Relaxed point defects in MgO (Fm-3m)

Each is one defect in a periodic cell, named by the atoms that it adds and removes. Nearby atoms may have rearranged, and its site needn't be the most stable one. Unless it was free, the lattice is the bulk crystal's, which may come from another functional.

One interstitial Ag atom (AgMg39O39, charge +1), loosely relaxed in r2SCAN:
79
Lattice="-6.3067 4.2045 6.3067 -6.3067 -6.3067 4.2045 6.3067 4.2045 6.3067" pbc="T T T"
Mg -1.957 -0.164 1.916
O -2.105 -2.143 2.077
O 0.024 -0.02 2.067
Ag -3.105 1.124 3.567
Mg -4.228 -4.226 4.188
O -4.237 -2.201 4.201
Mg -2.078 -2.194 4.202
Mg 0.081 -0.041 4.194
O 0.113 2.116 4.192
Mg 2.125 2.088 4.189
O -1.841 -0.284 4.282
Mg -4.573 -0.352 4.384
Mg -1.679 2.506 4.504
Mg -6.286 -4.222 6.267
O -4.208 -4.223 6.293
Mg -4.19 -2.172 6.33
O -6.297 -2.093 6.282
O -2.122 -2.14 6.31
Mg -6.387 0.016 6.328
O -4.236 -0.02 6.286
Mg -2.088 -0.027 6.28
O 0.028 0.011 6.308
O -6.368 2.093 6.317
Mg -4.252 2.125 6.281
O -2.086 2.123 6.327
O 2.114 2.086 6.295
Mg 0.086 2.074 6.376
O 2.014 4.129 8.335
O -4.189 -2.095 8.39
Mg -2.118 -2.092 8.386
O -8.396 -2.007 8.394
Mg -6.202 -2.005 8.362
Mg -8.43 0.01 8.385
O -6.305 0.008 8.383
Mg -4.192 0.016 8.37
O -2.122 0.008 8.369
Mg -0.022 -0.006 8.386
Mg -6.28 2.075 8.399
O -4.203 2.101 8.367
Mg -2.117 2.098 8.382
O -0.012 2.09 8.412
Mg 2.1 2.065 8.397
Mg -4.212 4.201 8.382
O -2.121 4.204 8.397
Mg -0.046 4.189 8.384
O -4.223 -0.022 10.45
Mg -2.116 -0.022 10.449
O -10.509 -2.075 10.508
O -6.335 -2.127 10.46
Mg -4.211 -2.124 10.475
O -2.112 -2.128 10.464
O -8.418 -0.006 10.495
Mg -6.337 -0.017 10.457
O -0.012 -0.03 10.473
O -6.254 2.036 10.493
Mg -0.105 1.999 10.486
Mg -4.202 2.106 10.455
O -2.137 2.088 10.467
O -4.196 4.189 10.485
Mg -2.142 4.183 10.486
O -0.115 4.171 10.505
O -2.135 6.295 10.492
Mg -0.116 6.332 10.495
Mg -8.444 -2.026 10.57
O 1.786 6.564 10.601
Mg -4.388 0.135 12.41
O -2.017 0.067 12.46
Mg -8.43 -0.007 12.605
O -6.36 -0.014 12.57
Mg -6.346 2.126 12.596
O -4.219 2.114 12.577
Mg -2.117 2.106 12.575
Mg -4.204 4.191 12.595
O -2.13 4.189 12.592
Mg -2.128 6.268 12.572
O -6.377 2.149 14.684
Mg -4.252 2.175 14.693
O -4.217 4.208 14.696
Mg -6.289 2.091 16.756

One interstitial Ag atom (AgMg39O39, charge +3), loosely relaxed in r2SCAN:
79
Lattice="-6.3067 4.2045 6.3067 -6.3067 -6.3067 4.2045 6.3067 4.2045 6.3067" pbc="T T T"
Mg -2.001 -0.102 2.041
O -2.101 -2.125 2.092
O 0.039 -0.009 2.08
Mg -4.208 -4.255 4.192
O -4.232 -2.273 4.194
Mg -2.078 -2.231 4.197
Mg -4.741 -0.517 4.175
O -1.799 -0.283 4.191
Mg 0.15 -0.02 4.194
Ag -3.154 1.049 4.186
O 0.191 2.125 4.189
Mg 2.164 2.106 4.19
Mg -1.571 2.612 4.208
O -4.175 0.041 6.058
O -2.112 2.087 6.098
Mg -6.213 -4.25 6.283
O -4.176 -4.229 6.288
Mg -4.165 -2.187 6.294
O -6.308 -2.103 6.288
O -2.102 -2.122 6.294
Mg -1.996 -0.086 6.336
Mg -6.406 0.043 6.3
O 0.034 0.019 6.304
O -6.346 2.108 6.298
Mg 0.094 2.09 6.323
O 2.125 2.137 6.326
Mg -4.307 2.202 6.336
O 4.179 4.213 6.32
O -8.44 -4.246 6.524
Mg -2.108 -2.097 8.389
O -4.157 -2.036 8.36
O -8.381 -1.935 8.388
Mg -6.138 -1.938 8.374
Mg -8.406 0.047 8.39
O -6.243 0.043 8.363
Mg -4.168 0.043 8.416
O -2.108 0.026 8.363
Mg 0.001 0.001 8.394
Mg 2.125 2.028 8.385
Mg -6.294 2.103 8.407
O -4.181 2.091 8.363
Mg -2.118 2.102 8.407
O -0.014 2.117 8.413
Mg -4.189 4.203 8.388
O -2.126 4.167 8.358
Mg -0.095 4.214 8.361
O 2.113 4.217 8.591
O -10.513 -2.083 10.49
O -6.292 -2.12 10.474
Mg -4.19 -2.104 10.474
Mg -0.015 -2.105 10.483
Mg -8.43 -2.032 10.505
O -8.388 -0.018 10.492
Mg -6.306 -0.004 10.494
O -4.199 -0.029 10.524
Mg -2.141 -0.046 10.468
O -0.065 -0.045 10.525
Mg -0.174 1.933 10.509
O -2.153 2.034 10.526
O -6.263 2.069 10.498
Mg -4.201 2.094 10.498
O -4.169 4.189 10.494
Mg -2.168 4.198 10.493
O -0.194 4.181 10.495
O -2.141 6.32 10.497
Mg -0.153 6.325 10.491
O 1.796 6.587 10.494
Mg -8.417 -0.009 12.593
O -6.344 -0.022 12.585
Mg -4.313 0.084 12.551
Mg -6.308 2.1 12.599
O -4.208 2.119 12.595
Mg -2.145 2.182 12.594
Mg -4.2 4.21 12.603
O -2.134 4.226 12.601
Mg -2.119 6.306 12.602
O -6.353 2.133 14.7
Mg -4.232 2.229 14.691
O -4.225 4.219 14.703

One interstitial Ag atom (AgMg39O39, charge -1), loosely relaxed in r2SCAN:
79
Lattice="-6.3067 4.2045 6.3067 -6.3067 -6.3067 4.2045 6.3067 4.2045 6.3067" pbc="T T T"
Mg -1.833 -0.254 1.852
O -2.079 -2.184 2.087
O 0.093 -0.036 2.072
Ag -3.162 1.048 3.166
Mg -4.206 -4.211 4.206
O -4.24 -2.185 4.244
Mg -2.094 -2.133 4.222
Mg 0.048 -0.007 4.219
O 0.093 2.136 4.229
Mg 2.123 2.089 4.209
O -4.48 2.373 4.448
Mg -4.483 -0.264 4.455
O -1.829 -0.255 4.455
Mg -1.829 2.36 4.452
Mg -6.265 -4.202 6.287
O -4.203 -4.207 6.327
O -6.245 -2.042 6.315
Mg -2.093 0.005 6.338
O 2.137 2.04 6.256
Mg -4.212 2.122 6.325
Mg 2.094 4.182 6.279
O -2.138 -2.152 6.363
Mg -4.191 -2.145 6.364
Mg -6.36 0.016 6.352
O -4.231 -0.014 6.381
O 0.054 0.032 6.359
O -6.37 2.088 6.366
O -2.068 2.143 6.379
Mg 0.074 2.111 6.379
O 1.839 3.944 8.16
Mg -6.255 -2.054 8.39
O -4.191 -2.108 8.427
Mg -2.103 -2.105 8.402
O -8.384 -2.022 8.418
Mg -8.416 -0.001 8.407
O -6.307 -0.002 8.406
Mg -4.197 0 8.405
O -2.124 0 8.406
Mg -0.004 -0.001 8.405
O -0.057 2.044 8.44
Mg -6.258 2.053 8.422
O -4.191 2.106 8.385
Mg -2.104 2.104 8.409
Mg 2.09 2.06 8.412
Mg -4.182 4.215 8.398
O -2.105 4.225 8.408
Mg -0.043 4.184 8.401
O -6.37 -2.092 10.447
O -2.071 -2.145 10.433
O -4.227 0.009 10.431
Mg -4.191 2.139 10.45
O -2.138 2.146 10.449
Mg -8.424 -2.045 10.548
O -8.422 0.019 10.513
Mg -6.355 -0.018 10.461
Mg -2.092 -0.009 10.471
O 0.052 -0.034 10.454
O -6.241 2.036 10.497
Mg -0.078 2.023 10.519
O -4.201 4.205 10.485
Mg -2.124 4.195 10.497
O -0.095 4.174 10.543
O -2.108 6.282 10.507
Mg -0.048 6.325 10.512
O -10.478 -2.041 10.558
O -1.842 0.241 12.358
Mg -4.476 0.255 12.36
Mg -8.431 0.005 12.623
O -6.401 0.026 12.575
Mg -2.096 2.126 12.59
Mg -6.382 2.176 12.6
O -4.238 2.181 12.568
Mg -4.205 4.208 12.607
O -2.118 4.183 12.606
Mg -2.116 6.248 12.573
Mg -4.219 2.147 14.707
O -6.367 2.162 14.679
O -4.186 4.205 14.713
Mg -6.235 2.09 16.741

One interstitial Ag atom (AgMg39O39, atomic moments summing to 0.8 μB), loosely relaxed in r2SCAN:
79
Lattice="-6.3067 4.2045 6.3067 -6.3067 -6.3067 4.2045 6.3067 4.2045 6.3067" pbc="T T T"
Mg -1.831 -0.259 1.845
O -2.082 -2.172 2.089
O 0.08 -0.03 2.078
Ag -3.159 1.049 3.159
Mg -4.206 -4.21 4.204
O -4.231 -2.173 4.235
Mg -2.092 -2.132 4.222
Mg 0.044 -0.009 4.219
O 0.081 2.13 4.223
Mg 2.121 2.089 4.209
O -1.882 -0.205 4.408
O -4.426 2.317 4.402
Mg -4.484 -0.266 4.462
Mg -1.825 2.364 4.459
Mg -6.265 -4.2 6.287
O -4.203 -4.209 6.321
O -6.26 -2.058 6.308
O -2.127 -2.135 6.347
Mg -2.092 0.001 6.339
O 0.038 0.023 6.344
O -6.356 2.096 6.35
Mg -4.216 2.122 6.329
O 2.126 2.056 6.273
Mg 2.092 4.182 6.278
Mg -4.191 -2.151 6.363
Mg -6.362 0.013 6.354
O -4.227 -0.012 6.371
O -2.078 2.134 6.369
Mg 0.066 2.102 6.372
O 1.885 3.993 8.206
Mg -6.253 -2.053 8.393
O -4.192 -2.107 8.422
Mg -2.103 -2.105 8.402
O -8.388 -2.034 8.416
Mg -8.422 -0.001 8.406
O -6.307 -0.002 8.406
Mg -4.193 -0.001 8.406
O -2.115 -0.001 8.406
Mg -0.002 -0.001 8.406
Mg -6.254 2.052 8.42
O -4.193 2.105 8.39
Mg -2.103 2.103 8.41
O -0.04 2.06 8.43
Mg 2.09 2.062 8.409
Mg -4.186 4.214 8.399
O -2.106 4.219 8.409
Mg -0.043 4.185 8.399
O -2.078 -2.136 10.444
O -4.226 0.009 10.441
O -10.488 -2.059 10.54
O -6.355 -2.099 10.463
O -8.422 0.014 10.512
Mg -6.36 -0.015 10.46
Mg -2.092 -0.005 10.472
O 0.036 -0.025 10.469
Mg -0.069 2.031 10.51
O -6.258 2.054 10.504
Mg -4.191 2.146 10.45
O -2.128 2.131 10.465
O -4.202 4.206 10.492
Mg -2.123 4.196 10.497
O -0.083 4.181 10.537
O -2.106 6.289 10.506
Mg -0.045 6.324 10.515
Mg -8.424 -2.046 10.554
O -1.888 0.197 12.405
Mg -4.479 0.258 12.352
Mg -8.429 0.005 12.623
O -6.388 0.02 12.582
Mg -2.093 2.128 12.59
Mg -6.374 2.169 12.609
O -4.231 2.168 12.577
Mg -4.206 4.207 12.608
O -2.116 4.187 12.607
Mg -2.117 6.248 12.566
O -6.348 2.143 14.689
Mg -4.218 2.142 14.71
O -4.195 4.204 14.713
Mg -6.242 2.099 16.748

One interstitial Ag atom (AgMg39O39, charge +2, atomic moments summing to 0.9 μB), loosely relaxed in r2SCAN:
79
Lattice="-6.3067 4.2045 6.3067 -6.3067 -6.3067 4.2045 6.3067 4.2045 6.3067" pbc="T T T"
O -2.101 -2.128 2.088
Mg -2.008 -0.089 2.057
O 0.041 -0.007 2.076
Mg -4.208 -4.251 4.192
O -4.233 -2.267 4.192
Mg -2.063 -2.224 4.197
Mg -4.72 -0.496 4.183
O -1.777 -0.306 4.189
Mg 0.142 -0.035 4.193
Ag -3.152 1.051 4.185
O 0.182 2.126 4.188
Mg 2.159 2.109 4.194
Mg -1.592 2.593 4.198
O -4.216 -0.003 6.145
O -2.078 2.118 6.162
Mg -6.232 -4.241 6.275
O -4.182 -4.224 6.29
Mg -4.174 -2.169 6.302
O -6.308 -2.104 6.291
O -2.105 -2.129 6.295
Mg -2.007 -0.079 6.319
Mg -6.383 0.033 6.307
O 0.039 0.016 6.304
O -6.349 2.105 6.3
Mg 0.079 2.092 6.323
O 2.123 2.125 6.317
Mg -4.299 2.188 6.319
O 4.18 4.211 6.322
O -4.158 -2.053 8.379
Mg -2.109 -2.088 8.394
O -8.382 -1.942 8.39
Mg -6.144 -1.948 8.384
Mg -8.407 0.043 8.39
O -6.259 0.038 8.376
Mg -4.174 0.034 8.391
O -2.117 0.025 8.367
Mg -0.015 0.002 8.392
Mg 2.117 2.041 8.38
Mg -6.291 2.103 8.406
O -4.184 2.094 8.362
Mg -2.116 2.101 8.382
O -0.015 2.109 8.413
Mg -4.193 4.202 8.386
O -2.124 4.179 8.367
Mg -0.079 4.211 8.361
O 2.077 4.186 8.523
O -10.515 -2.08 10.494
O -6.295 -2.112 10.475
Mg -4.194 -2.104 10.507
Mg -0.019 -2.107 10.482
Mg -8.427 -2.043 10.509
O -8.391 -0.017 10.493
Mg -6.294 -0.005 10.496
O -4.192 -0.027 10.521
Mg -2.135 -0.037 10.497
O -0.049 -0.041 10.513
Mg -0.164 1.945 10.504
O -6.242 2.046 10.495
Mg -4.199 2.086 10.495
O -2.149 2.051 10.509
O -4.171 4.191 10.491
Mg -2.162 4.195 10.491
O -0.185 4.179 10.497
O -2.138 6.318 10.499
Mg -0.144 6.339 10.49
O 1.775 6.609 10.495
Mg -8.418 -0.009 12.594
O -6.347 -0.019 12.584
Mg -4.301 0.078 12.568
Mg -6.308 2.101 12.597
O -4.205 2.126 12.594
Mg -2.136 2.166 12.586
Mg -4.196 4.211 12.601
O -2.126 4.222 12.599
Mg -2.116 6.307 12.605
O -2.091 0.001 12.742
O -6.373 2.156 14.7
Mg -4.245 2.221 14.692
O -4.225 4.219 14.702
